Relaxed crystal structures

NiCrO4 (P2/c), relaxed in HSE06:
{"group": "P2/c", "cell": {"a": 4.447, "b": 5.594, "c": 4.617, "beta": 91.06}, "sites": [["Ni", "2e", 0, 0.17, 0.25], ["Cr", "2f", 0.5, 0.6876, 0.25], ["O", "4g", 0.2542, 0.1316, 0.8972], ["O", "4g", 0.2844, 0.3938, 0.4453]]}
